Relaxed structures from a DFT study of interstitial O at the asymmetric 61.9° grain boundary (1 -5 5)/(-7 -1 1) (Σ17) in bcc Mo

They can include metastable forms and reference structures, such as a clean host or a free molecule. Learned potentials proposed many of the starting structures, and made any amorphous part.

The boundary with its guests taken out again (Mo274), relaxed in r2SCAN:
274
Lattice="8.9117 0 -0.0005 2.2279 15.9106 -0.0078 4.4407 -2.6572 30.6806" pbc="T T T"
Mo 7.798 7.94 -0.001
Mo 3.34 7.956 0
Mo 5.569 9.514 0.233
Mo 10.025 9.516 0.229
Mo 3.347 11.074 0.464
Mo 7.793 11.074 0.464
Mo 5.569 12.63 0.693
Mo 10.025 12.629 0.693
Mo 3.342 14.189 0.902
Mo 7.795 14.191 0.903
Mo 5.571 15.755 1.097
Mo 10.024 15.752 1.098
Mo 1.114 1.414 1.295
Mo 5.571 1.419 1.298
Mo 3.341 2.984 1.518
Mo 7.798 2.983 1.518
Mo 1.113 4.54 1.749
Mo 5.569 4.547 1.766
Mo 3.339 6.09 1.981
Mo 7.799 6.089 1.98
Mo 5.569 7.643 2.209
Mo 10.025 7.643 2.216
Mo 3.337 9.207 2.428
Mo 7.801 9.207 2.427
Mo 5.569 10.755 2.676
Mo 10.025 10.757 2.676
Mo 3.338 12.311 2.91
Mo 7.799 12.312 2.91
Mo 5.569 13.861 3.108
Mo 10.025 13.868 3.109
Mo 3.343 15.435 3.288
Mo 7.796 15.437 3.291
Mo 3.344 1.108 3.47
Mo 7.795 1.111 3.472
Mo 1.114 2.689 3.7
Mo 5.569 2.69 3.703
Mo 3.343 4.25 3.974
Mo 7.794 4.251 3.975
Mo 5.569 5.793 4.236
Mo 10.025 5.78 4.243
Mo 3.335 7.303 4.384
Mo 7.803 7.304 4.382
Mo 5.568 8.873 4.614
Mo 10.024 8.873 4.639
Mo 3.341 10.461 4.869
Mo 7.796 10.461 4.869
Mo 5.568 12.004 5.153
Mo 10.025 12.006 5.154
Mo 3.342 13.574 5.353
Mo 7.797 13.573 5.355
Mo 5.57 15.129 5.477
Mo 10.024 15.128 5.476
Mo 1.113 0.807 5.598
Mo 5.569 0.81 5.605
Mo 3.347 2.401 5.84
Mo 7.79 2.402 5.84
Mo 5.568 4.042 6.208
Mo 10.024 3.97 6.166
Mo 3.336 5.468 6.598
Mo 7.802 5.466 6.6
Mo 3.369 8.384 6.613
Mo 7.768 8.38 6.613
Mo 10.025 6.951 6.885
Mo 5.57 9.997 7.046
Mo 10.024 10.044 7.043
Mo 3.35 11.696 7.392
Mo 7.786 11.7 7.389
Mo 5.567 13.349 7.611
Mo 10.023 13.349 7.613
Mo 3.337 0.591 7.725
Mo 7.802 0.591 7.727
Mo 3.341 14.961 7.71
Mo 7.797 14.957 7.711
Mo 5.569 2.008 7.89
Mo 10.025 2.018 7.888
Mo 5.567 7.205 7.861
Mo 3.302 3.467 8.382
Mo 7.835 3.467 8.383
Mo 10.024 4.964 8.85
Mo 3.317 9.247 8.853
Mo 7.817 9.248 8.852
Mo 5.57 4.758 8.954
Mo 5.567 11.293 9.302
Mo 10.022 11.29 9.296
Mo 3.3 6.595 9.453
Mo 7.836 6.596 9.451
Mo 7.795 13.326 9.656
Mo 12.248 13.325 9.656
Mo 3.335 -0.456 9.966
Mo 7.794 -0.454 9.968
Mo 10.022 8.749 10.197
Mo 5.567 8.781 10.167
Mo 5.562 2.024 10.352
Mo 10.018 2.039 10.375
Mo 3.328 4.214 10.83
Mo 7.801 4.215 10.83
Mo 3.338 10.958 10.751
Mo 7.793 10.96 10.752
Mo 5.564 13.133 11.137
Mo 10.022 13.131 11.14
Mo 10.019 6.336 11.224
Mo 5.563 6.352 11.152
Mo 5.565 -0.571 11.441
Mo 10.02 -0.566 11.437
Mo 3.333 1.637 11.803
Mo 7.795 1.636 11.803
Mo 3.33 8.455 11.756
Mo 7.796 8.456 11.756
Mo 10.019 3.849 12.277
Mo 5.564 3.851 12.264
Mo 5.563 10.644 12.279
Mo 10.02 10.629 12.271
Mo 3.339 6.018 12.731
Mo 7.786 6.019 12.732
Mo 7.795 12.84 12.697
Mo 12.242 12.841 12.698
Mo 3.335 -0.862 13.04
Mo 7.79 -0.862 13.042
Mo 5.562 8.165 13.244
Mo 10.018 8.161 13.274
Mo 5.562 1.319 13.388
Mo 10.018 1.313 13.399
Mo 3.336 3.503 13.833
Mo 7.788 3.503 13.833
Mo 7.79 10.334 13.774
Mo 12.246 10.335 13.775
Mo 5.562 12.533 14.192
Mo 10.017 12.533 14.2
Mo 5.563 5.687 14.305
Mo 10.018 5.686 14.33
Mo 5.56 -1.166 14.544
Mo 10.018 -1.17 14.544
Mo 7.792 7.854 14.839
Mo 12.244 7.854 14.84
Mo 3.332 1.025 14.91
Mo 7.789 1.023 14.91
Mo 5.562 10.026 15.327
Mo 10.017 10.028 15.329
Mo 5.561 3.211 15.351
Mo 10.016 3.212 15.353
Mo 3.334 5.385 15.84
Mo 7.787 5.384 15.84
Mo 7.789 12.215 15.77
Mo 12.246 12.213 15.77
Mo 5.561 14.408 16.135
Mo 10.018 14.404 16.136
Mo 5.56 7.553 16.349
Mo 10.016 7.551 16.374
Mo 5.562 0.705 16.48
Mo 10.016 0.706 16.488
Mo 7.791 9.736 16.847
Mo 12.243 9.735 16.846
Mo 3.332 2.904 16.904
Mo 7.788 2.905 16.905
Mo 5.56 11.925 17.281
Mo 10.017 11.92 17.291
Mo 5.56 5.077 17.406
Mo 10.017 5.074 17.435
Mo 7.789 14.1 17.638
Mo 12.243 14.101 17.64
Mo 7.793 7.22 17.947
Mo 12.24 7.22 17.949
Mo 3.336 0.398 17.981
Mo 7.783 0.399 17.982
Mo 5.559 2.609 18.408
Mo 10.015 2.595 18.401
Mo 5.56 9.39 18.402
Mo 10.015 9.387 18.416
Mo 7.782 4.782 18.923
Mo 12.249 4.783 18.924
Mo 7.784 11.603 18.877
Mo 12.245 11.602 18.877
Mo 5.558 13.805 19.243
Mo 10.013 13.81 19.239
Mo 5.557 0.108 19.54
Mo 10.014 0.106 19.543
Mo 5.559 6.903 19.456
Mo 10.015 6.887 19.527
Mo 7.777 9.024 19.849
Mo 12.251 9.024 19.85
Mo 7.785 2.278 19.928
Mo 12.241 2.28 19.928
Mo 5.56 11.2 20.304
Mo 10.017 11.215 20.327
Mo 5.556 4.489 20.482
Mo 10.012 4.457 20.513
Mo 7.784 13.693 20.711
Mo 12.243 13.695 20.714
Mo 3.33 -0.087 21.024
Mo 7.783 -0.087 21.023
Mo 7.743 6.643 21.228
Mo 12.278 6.644 21.226
Mo 5.557 1.948 21.383
Mo 10.011 1.946 21.378
Mo 10.009 8.48 21.725
Mo 7.761 3.991 21.828
Mo 12.261 3.992 21.827
Mo 5.555 8.275 21.83
Mo 7.744 9.771 22.297
Mo 12.276 9.771 22.298
Mo 10.011 6.034 22.818
Mo 5.554 11.221 22.791
Mo 10.01 11.231 22.789
Mo 7.781 -1.719 22.969
Mo 12.237 -1.722 22.97
Mo 7.777 12.648 22.953
Mo 12.241 12.647 22.955
Mo 5.555 -0.111 23.067
Mo 10.011 -0.111 23.069
Mo 7.792 1.539 23.291
Mo 12.229 1.543 23.288
Mo 5.555 3.195 23.637
Mo 10.009 3.242 23.634
Mo 5.554 6.288 23.794
Mo 7.811 4.859 24.066
Mo 12.209 4.854 24.066
Mo 7.777 7.772 24.079
Mo 12.243 7.771 24.081
Mo 10.011 9.196 24.472
Mo 5.554 9.269 24.514
Mo 7.788 10.837 24.839
Mo 12.231 10.838 24.84
Mo 10.009 12.429 25.075
Mo 14.465 12.432 25.082
Mo 5.554 -1.889 25.203
Mo 10.008 -1.89 25.203
Mo 7.781 -0.335 25.325
Mo 12.237 -0.335 25.326
Mo 5.553 1.233 25.525
Mo 10.01 1.235 25.526
Mo 7.782 2.778 25.81
Mo 12.237 2.778 25.811
Mo 5.555 4.365 26.041
Mo 10.01 4.366 26.066
Mo 7.776 5.934 26.298
Mo 12.244 5.936 26.295
Mo 10.009 7.445 26.444
Mo 5.553 7.459 26.437
Mo 7.784 8.987 26.705
Mo 12.235 8.989 26.706
Mo 10.009 10.549 26.977
Mo 14.465 10.549 26.98
Mo 7.783 12.128 27.207
Mo 12.234 12.131 27.21
Mo 7.782 -2.199 27.389
Mo 12.236 -2.197 27.392
Mo 5.554 -0.63 27.571
Mo 10.01 -0.622 27.571
Mo 7.779 0.927 27.769
Mo 12.24 0.928 27.77
Mo 5.553 2.482 28.004
Mo 10.009 2.484 28.003
Mo 7.778 4.032 28.253
Mo 12.242 4.032 28.252
Mo 5.554 5.596 28.463
Mo 10.01 5.596 28.47
Mo 7.779 7.15 28.699
Mo 12.24 7.149 28.698
Mo 10.009 8.692 28.914
Mo 14.465 8.698 28.93
Mo 7.78 10.256 29.162
Mo 12.237 10.255 29.162
Mo 10.008 11.819 29.382
Mo 14.464 11.824 29.385
Mo 5.554 -2.514 29.582
Mo 10.007 -2.516 29.583
Mo 7.783 -0.952 29.777
Mo 12.237 -0.95 29.778
Mo 5.553 0.61 29.987
Mo 10.009 0.609 29.987
Mo 7.786 2.165 30.216
Mo 12.232 2.165 30.216
Mo 10.009 3.725 30.446
Mo 5.553 3.723 30.45
